Relaxed structures from a DFT study of Al(CH3CH(CH3)O)I2 adsorbed on Al-terminated γ-TiAl(110)

They can include metastable forms and reference structures, such as a clean host or a free molecule. Learned potentials proposed many of the starting structures, and made any amorphous part.

A slab (Al49C3H7I2OTi36), relaxed in rev-vdW-DF2 with the first 48 atoms held:
98
Lattice="12.1905 0 0 -4.0635 11.2331 0 0 0 27.5" pbc="T T F"
Al 0 1.404 6
Al 4.064 1.404 6
Al 8.127 1.404 6
Al 0 4.212 6
Al 4.064 4.212 6
Al 8.127 4.212 6
Al 0 7.021 6
Al 4.064 7.021 6
Al 8.127 7.021 6
Al 0 9.829 6
Al 4.064 9.829 6
Al 8.127 9.829 6
Ti 2.032 0 7.404
Ti 6.095 0 7.404
Ti 10.159 0 7.404
Ti 2.032 2.808 7.404
Ti 6.095 2.808 7.404
Ti 10.159 2.808 7.404
Ti -2.032 5.617 7.404
Ti 2.032 5.617 7.404
Ti 6.095 5.617 7.404
Ti -2.032 8.425 7.404
Ti 2.032 8.425 7.404
Ti 6.095 8.425 7.404
Al 0 1.404 8.808
Al 4.064 1.404 8.808
Al 8.127 1.404 8.808
Al 0 4.212 8.808
Al 4.064 4.212 8.808
Al 8.127 4.212 8.808
Al 0 7.021 8.808
Al 4.064 7.021 8.808
Al 8.127 7.021 8.808
Al 0 9.829 8.808
Al 4.064 9.829 8.808
Al 8.127 9.829 8.808
Ti 2.032 0 10.212
Ti 6.095 0 10.212
Ti 10.159 0 10.212
Ti 2.032 2.808 10.212
Ti 6.095 2.808 10.212
Ti 10.159 2.808 10.212
Ti -2.032 5.617 10.212
Ti 2.032 5.617 10.212
Ti 6.095 5.617 10.212
Ti -2.032 8.425 10.212
Ti 2.032 8.425 10.212
Ti 6.095 8.425 10.212
Al 0.001 1.401 11.635
Al 4.065 1.397 11.634
Al 8.126 1.407 11.627
Al 0.001 4.216 11.631
Al 4.064 4.209 11.623
Al 8.125 4.213 11.636
Al 0.008 7.027 11.637
Al 4.06 7.029 11.639
Al 8.121 7.018 11.634
Al 0.008 9.822 11.646
Al 8.123 9.835 11.636
Al 4.056 9.826 11.656
Ti 2.029 2.813 13.032
Ti 6.083 2.8 13.039
Ti 10.177 2.818 13.037
Ti -2.032 5.622 13.05
Ti 2.03 5.621 13.026
Ti -2.058 8.427 13.046
Ti 6.102 8.428 13.05
Ti 10.14 0.006 13.066
Ti 6.082 5.616 13.055
Ti 2.056 8.426 13.138
Ti -2.016 11.224 13.056
Ti 2.018 11.219 13.065
Al 8.137 1.445 14.324
Al 4.06 4.2 14.343
Al 0.008 1.405 14.361
Al 4.055 1.407 14.367
Al 0.008 4.219 14.366
Al 8.124 4.215 14.354
Al -0.024 7.016 14.353
Al 4.105 6.983 14.433
Al 8.116 7.019 14.375
Al 8.126 9.835 14.378
Al -0.061 9.828 14.482
Al 4.188 9.894 14.544
Al 2.168 8.569 15.827
O 3.51 9.765 16.293
H 6.028 10.559 16.999
H 8.239 1.079 17.156
I 3.237 6.538 17.29
I 0.136 9.437 17.382
H 5.708 8.885 17.544
C 3.982 10.198 17.612
H 6.594 0.58 17.656
C 5.474 9.944 17.727
C 7.667 0.42 17.831
H 3.442 9.563 18.336
H 5.822 10.21 18.736
H 7.902 0.717 18.864

A slab (Al49C3H7I2OTi36), relaxed in rev-vdW-DF2 with the first 48 atoms held:
98
Lattice="12.1905 0 0 -4.0635 11.2331 0 0 0 27.5" pbc="T T F"
Al 0 1.404 6
Al 4.064 1.404 6
Al 8.127 1.404 6
Al 0 4.212 6
Al 4.064 4.212 6
Al 8.127 4.212 6
Al 0 7.021 6
Al 4.064 7.021 6
Al 8.127 7.021 6
Al 0 9.829 6
Al 4.064 9.829 6
Al 8.127 9.829 6
Ti 2.032 0 7.404
Ti 6.095 0 7.404
Ti 10.159 0 7.404
Ti 2.032 2.808 7.404
Ti 6.095 2.808 7.404
Ti 10.159 2.808 7.404
Ti -2.032 5.617 7.404
Ti 2.032 5.617 7.404
Ti 6.095 5.617 7.404
Ti -2.032 8.425 7.404
Ti 2.032 8.425 7.404
Ti 6.095 8.425 7.404
Al 0 1.404 8.808
Al 4.064 1.404 8.808
Al 8.127 1.404 8.808
Al 0 4.212 8.808
Al 4.064 4.212 8.808
Al 8.127 4.212 8.808
Al 0 7.021 8.808
Al 4.064 7.021 8.808
Al 8.127 7.021 8.808
Al 0 9.829 8.808
Al 4.064 9.829 8.808
Al 8.127 9.829 8.808
Ti 2.032 0 10.212
Ti 6.095 0 10.212
Ti 10.159 0 10.212
Ti 2.032 2.808 10.212
Ti 6.095 2.808 10.212
Ti 10.159 2.808 10.212
Ti -2.032 5.617 10.212
Ti 2.032 5.617 10.212
Ti 6.095 5.617 10.212
Ti -2.032 8.425 10.212
Ti 2.032 8.425 10.212
Ti 6.095 8.425 10.212
Al 4.055 1.398 11.645
Al 8.131 1.41 11.636
Al 0.003 4.213 11.625
Al 4.061 4.207 11.636
Al 8.127 4.209 11.636
Al 0.003 7.024 11.633
Al 4.065 7.021 11.635
Al 8.123 7.018 11.623
Al -0.006 9.834 11.637
Al 4.068 9.828 11.634
Al 8.131 9.839 11.639
Al 0.008 1.4 11.656
Ti 6.117 0.004 13.043
Ti 2.04 5.611 13.04
Ti 6.097 5.616 13.04
Ti 10.148 5.629 13.029
Ti -2.03 8.429 13.025
Ti 2.035 8.428 13.05
Ti 2.013 0.001 13.138
Ti 10.15 0.004 13.051
Ti 2.043 2.795 13.065
Ti 6.08 2.803 13.058
Ti 10.181 2.811 13.064
Ti 6.106 8.427 13.054
Al -0.011 4.252 14.326
Al 8.122 7.009 14.345
Al 8.128 1.411 14.378
Al 4.066 4.218 14.367
Al 8.128 4.21 14.36
Al -0.001 7.029 14.359
Al 4.067 7.022 14.36
Al 0.026 9.82 14.353
Al 4.071 9.83 14.375
Al 8.084 9.794 14.426
Al 4.125 1.402 14.485
Al -0.122 1.467 14.546
Al 1.898 0.138 15.828
O 0.555 1.332 16.295
H 10.222 2.111 17.005
H -0.125 3.874 17.169
I -3.21 9.338 17.294
I 3.931 1.027 17.376
H 10.552 0.436 17.541
C 0.08 1.758 17.615
C 10.779 1.495 17.729
H 1.523 3.38 17.665
C 0.451 3.214 17.84
H 0.622 1.123 18.337
H 10.43 1.753 18.739
H 0.215 3.506 18.874

A slab (Al49C3H7I2OTi36), relaxed in rev-vdW-DF2 with the first 48 atoms held:
98
Lattice="12.1905 0 0 -4.0635 11.2331 0 0 0 27.5" pbc="T T F"
Al 0 1.404 6
Al 4.064 1.404 6
Al 8.127 1.404 6
Al 0 4.212 6
Al 4.064 4.212 6
Al 8.127 4.212 6
Al 0 7.021 6
Al 4.064 7.021 6
Al 8.127 7.021 6
Al 0 9.829 6
Al 4.064 9.829 6
Al 8.127 9.829 6
Ti 2.032 0 7.404
Ti 6.095 0 7.404
Ti 10.159 0 7.404
Ti 2.032 2.808 7.404
Ti 6.095 2.808 7.404
Ti 10.159 2.808 7.404
Ti -2.032 5.617 7.404
Ti 2.032 5.617 7.404
Ti 6.095 5.617 7.404
Ti -2.032 8.425 7.404
Ti 2.032 8.425 7.404
Ti 6.095 8.425 7.404
Al 0 1.404 8.808
Al 4.064 1.404 8.808
Al 8.127 1.404 8.808
Al 0 4.212 8.808
Al 4.064 4.212 8.808
Al 8.127 4.212 8.808
Al 0 7.021 8.808
Al 4.064 7.021 8.808
Al 8.127 7.021 8.808
Al 0 9.829 8.808
Al 4.064 9.829 8.808
Al 8.127 9.829 8.808
Ti 2.032 0 10.212
Ti 6.095 0 10.212
Ti 10.159 0 10.212
Ti 2.032 2.808 10.212
Ti 6.095 2.808 10.212
Ti 10.159 2.808 10.212
Ti -2.032 5.617 10.212
Ti 2.032 5.617 10.212
Ti 6.095 5.617 10.212
Ti -2.032 8.425 10.212
Ti 2.032 8.425 10.212
Ti 6.095 8.425 10.212
Al 0.001 1.408 11.631
Al 4.064 1.401 11.623
Al 8.125 1.405 11.636
Al 0.007 4.219 11.637
Al 4.06 4.221 11.639
Al 8.121 4.21 11.634
Al 0.008 7.013 11.646
Al 8.123 7.027 11.637
Al 0.002 9.821 11.634
Al 4.062 9.832 11.627
Al 8.128 9.826 11.635
Al 4.056 7.017 11.656
Ti 2.029 0.004 13.032
Ti 10.177 0.009 13.037
Ti 2.03 2.813 13.027
Ti 10.158 2.814 13.05
Ti 10.133 5.619 13.046
Ti 2.019 11.225 13.038
Ti 6.082 2.808 13.055
Ti 2.055 5.617 13.137
Ti 6.102 5.62 13.05
Ti -2.016 8.415 13.056
Ti 2.017 8.411 13.064
Ti 6.075 8.431 13.067
Al 4.06 1.392 14.343
Al 4.073 9.87 14.323
Al 0.008 1.411 14.366
Al 8.123 1.406 14.354
Al -0.024 4.207 14.353
Al 4.105 4.175 14.434
Al 8.115 4.211 14.376
Al 8.125 7.027 14.378
Al -0.008 9.831 14.367
Al 8.135 9.829 14.361
Al -0.061 7.019 14.482
Al 4.187 7.085 14.545
Al 2.167 5.758 15.826
O 3.504 6.958 16.293
H 6.012 7.778 17.003
H 4.142 9.513 17.154
I 3.245 3.732 17.29
I 0.131 6.617 17.381
H 5.707 6.102 17.552
C 3.968 7.398 17.613
C 5.463 7.159 17.731
H 2.5 8.998 17.65
C 3.574 8.849 17.828
H 3.434 6.759 18.336
H 5.806 7.431 18.74
H 3.803 9.15 18.862

A slab (Al49C3H7I2OTi36), relaxed in rev-vdW-DF2 with the first 48 atoms held:
98
Lattice="12.1905 0 0 -4.0635 11.2331 0 0 0 27.5" pbc="T T F"
Al 0 1.404 6
Al 4.064 1.404 6
Al 8.127 1.404 6
Al 0 4.212 6
Al 4.064 4.212 6
Al 8.127 4.212 6
Al 0 7.021 6
Al 4.064 7.021 6
Al 8.127 7.021 6
Al 0 9.829 6
Al 4.064 9.829 6
Al 8.127 9.829 6
Ti 2.032 0 7.404
Ti 6.095 0 7.404
Ti 10.159 0 7.404
Ti 2.032 2.808 7.404
Ti 6.095 2.808 7.404
Ti 10.159 2.808 7.404
Ti -2.032 5.617 7.404
Ti 2.032 5.617 7.404
Ti 6.095 5.617 7.404
Ti -2.032 8.425 7.404
Ti 2.032 8.425 7.404
Ti 6.095 8.425 7.404
Al 0 1.404 8.808
Al 4.064 1.404 8.808
Al 8.127 1.404 8.808
Al 0 4.212 8.808
Al 4.064 4.212 8.808
Al 8.127 4.212 8.808
Al 0 7.021 8.808
Al 4.064 7.021 8.808
Al 8.127 7.021 8.808
Al 0 9.829 8.808
Al 4.064 9.829 8.808
Al 8.127 9.829 8.808
Ti 2.032 0 10.212
Ti 6.095 0 10.212
Ti 10.159 0 10.212
Ti 2.032 2.808 10.212
Ti 6.095 2.808 10.212
Ti 10.159 2.808 10.212
Ti -2.032 5.617 10.212
Ti 2.032 5.617 10.212
Ti 6.095 5.617 10.212
Ti -2.032 8.425 10.212
Ti 2.032 8.425 10.212
Ti 6.095 8.425 10.212
Al 0.004 1.403 11.634
Al 4.067 1.414 11.639
Al 8.121 1.409 11.637
Al 0.004 4.218 11.636
Al 8.119 4.206 11.645
Al 0 7.018 11.636
Al 4.066 7.021 11.626
Al 8.124 7.015 11.636
Al -0.004 9.826 11.623
Al 4.067 9.832 11.633
Al 8.128 9.829 11.635
Al 4.071 4.208 11.656
Ti 6.097 0.004 13.026
Ti 10.162 0.003 13.05
Ti 10.181 2.811 13.044
Ti -2.031 8.424 13.04
Ti 2.021 8.437 13.029
Ti 6.103 8.418 13.04
Ti 2.042 0.002 13.054
Ti 2.023 2.811 13.051
Ti 6.076 2.809 13.138
Ti 2.053 5.619 13.064
Ti 6.107 5.602 13.066
Ti 10.144 5.61 13.058
Al 4.053 7.06 14.326
Al -0.005 9.816 14.344
Al 0.008 1.405 14.375
Al 4.02 1.368 14.429
Al 8.153 1.395 14.354
Al 0.001 4.219 14.378
Al 0.001 7.018 14.36
Al 8.13 7.026 14.367
Al 4.062 9.836 14.359
Al 8.131 9.83 14.36
Al 8.189 4.21 14.484
Al 3.94 4.275 14.545
Al 5.961 2.948 15.827
O 4.615 4.139 16.294
H 2.087 4.902 16.999
H 3.918 6.676 17.158
I 4.91 0.911 17.289
I 7.989 3.835 17.38
H 2.427 3.231 17.542
C 4.137 4.564 17.614
C 2.648 4.292 17.726
H 5.568 6.196 17.663
C 4.497 6.023 17.835
H 4.683 3.935 18.338
H 2.295 4.552 18.735
H 4.255 6.317 18.867

A slab (Al49C3H7I2OTi36), relaxed in rev-vdW-DF2 with the first 48 atoms held:
98
Lattice="12.1905 0 0 -4.0635 11.2331 0 0 0 27.5" pbc="T T F"
Al 0 1.404 6
Al 4.064 1.404 6
Al 8.127 1.404 6
Al 0 4.212 6
Al 4.064 4.212 6
Al 8.127 4.212 6
Al 0 7.021 6
Al 4.064 7.021 6
Al 8.127 7.021 6
Al 0 9.829 6
Al 4.064 9.829 6
Al 8.127 9.829 6
Ti 2.032 0 7.404
Ti 6.095 0 7.404
Ti 10.159 0 7.404
Ti 2.032 2.808 7.404
Ti 6.095 2.808 7.404
Ti 10.159 2.808 7.404
Ti -2.032 5.617 7.404
Ti 2.032 5.617 7.404
Ti 6.095 5.617 7.404
Ti -2.032 8.425 7.404
Ti 2.032 8.425 7.404
Ti 6.095 8.425 7.404
Al 0 1.404 8.808
Al 4.064 1.404 8.808
Al 8.127 1.404 8.808
Al 0 4.212 8.808
Al 4.064 4.212 8.808
Al 8.127 4.212 8.808
Al 0 7.021 8.808
Al 4.064 7.021 8.808
Al 8.127 7.021 8.808
Al 0 9.829 8.808
Al 4.064 9.829 8.808
Al 8.127 9.829 8.808
Ti 2.032 0 10.212
Ti 6.095 0 10.212
Ti 10.159 0 10.212
Ti 2.032 2.808 10.212
Ti 6.095 2.808 10.212
Ti 10.159 2.808 10.212
Ti -2.032 5.617 10.212
Ti 2.032 5.617 10.212
Ti 6.095 5.617 10.212
Ti -2.032 8.425 10.212
Ti 2.032 8.425 10.212
Ti 6.095 8.425 10.212
Al 0.006 1.392 11.628
Al 8.125 1.414 11.624
Al 0.001 4.214 11.624
Al 4.064 4.209 11.634
Al 8.128 4.217 11.631
Al 0 7.022 11.638
Al 4.064 7.013 11.632
Al 8.127 7.026 11.634
Al -0.001 9.83 11.628
Al 4.064 9.821 11.622
Al 8.122 9.836 11.643
Al 4.063 1.399 11.65
Ti 6.141 0.005 13.029
Ti 2.042 2.79 13.045
Ti 10.146 2.809 13.016
Ti -2.028 5.633 13.043
Ti 2.019 5.607 13.046
Ti 6.107 5.618 13.041
Ti -2.049 8.442 13.044
Ti 2.055 8.421 13.041
Ti 6.085 8.417 13.048
Ti 6.053 11.228 13.032
Ti 6.092 2.812 13.071
Ti -2.035 11.226 13.097
Al 0.061 9.803 14.308
Al -0.076 1.36 14.416
Al 8.138 1.415 14.376
Al -0.011 4.25 14.437
Al 4.06 4.231 14.353
Al 8.151 4.218 14.366
Al 0.003 7.04 14.363
Al 4.063 7.01 14.36
Al 8.125 7.023 14.367
Al 4.069 9.822 14.368
Al 8.058 9.813 14.399
Al 4.182 1.434 14.498
Al 2.15 0.074 15.708
O 3.561 1.125 16.275
I -0.11 2.825 16.852
H 5.145 2.1 17.137
H 1.568 10.895 17.138
C 4.365 1.392 17.476
I -3.003 10.009 17.652
C 5.024 0.104 17.943
H 3.043 2.976 18.133
H 0.204 10.604 18.261
C 3.502 2.059 18.528
H 5.686 0.31 18.798
H 2.7 1.385 18.863
H 4.119 2.323 19.4
